Relaxed point defects in BeAl4B2O10 (P21/c)

Each is one defect in a periodic cell, named by the atoms that it adds and removes. Nearby atoms may have rearranged, and its site needn't be the most stable one. Unless it was free, the lattice is the bulk crystal's, which may come from another functional.

One interstitial He atom (Al16B8Be4HeO40), relaxed in r2SCAN with the lattice free:
69
Lattice="7.1177 4.2608 -0.0799 -7.1201 4.2647 0.0698 18.1874 -0.0154 8.6953" pbc="T T T"
O 2.216 3.223 -0.002
Be 3.442 6.196 -0.024
Be 3.409 1.938 0.06
O -4.887 3.23 0.081
O 0.566 5.402 0.535
O 0.589 1.152 0.558
Al -0.905 2.16 0.931
Al -0.903 6.43 0.931
O 4.579 3.153 1.199
B 4.551 4.574 1.157
O -2.525 3.152 1.323
B -2.553 4.565 1.264
Al 8.719 4.286 1.414
O 3.226 5.244 1.42
O 3.226 0.983 1.455
Al 1.598 4.294 1.48
O 7.239 3.152 2.095
O 5.437 1.025 2.213
O 0.115 3.154 2.167
O 5.44 5.268 2.176
O 2.331 3.112 2.836
O 9.452 3.105 2.76
Al 3.969 6.471 2.832
Al 3.963 2.203 2.855
O 8.117 1.039 3.093
B 8.16 2.483 3.099
O 8.119 5.301 3.109
B 8.156 6.743 3.097
Al 6.453 4.297 3.425
Al 13.566 4.292 3.355
O 5.006 3.268 3.817
O 12.126 3.26 3.753
O 10.524 1.124 4.228
Be 8.985 0.137 4.313
O 10.503 5.388 4.254
O 7.737 3.133 4.375
Be 9.016 4.385 4.351
O 7.733 7.392 4.371
O 6.109 5.214 4.936
O 13.218 5.218 4.86
Al 11.747 4.181 5.237
Al 4.628 4.186 5.306
B 10.088 1.754 5.49
B 10.094 6.031 5.535
O 10.12 3.178 5.581
O 15.868 5.325 5.619
O 10.136 7.441 5.593
Al 14.264 2.062 5.793
O 8.773 5.375 5.8
Al 14.259 6.332 5.775
O 12.772 3.206 6.486
O 18.078 5.325 6.474
O 12.743 7.458 6.479
O 10.974 5.32 6.567
O 14.99 3.245 7.121
Al 16.626 4.099 7.135
O 14.95 7.591 7.065
Al 9.506 4.175 7.233
He 16.389 6.306 7.219
B 20.801 3.877 7.395
O 20.747 5.321 7.429
B 13.709 3.868 7.491
O 13.676 5.316 7.51
Al 19.108 2.046 7.735
Al 19.1 6.328 7.73
O 17.654 3.057 8.133
O 17.711 7.415 8.183
O 23.141 5.214 8.568
O 16.04 5.152 8.695
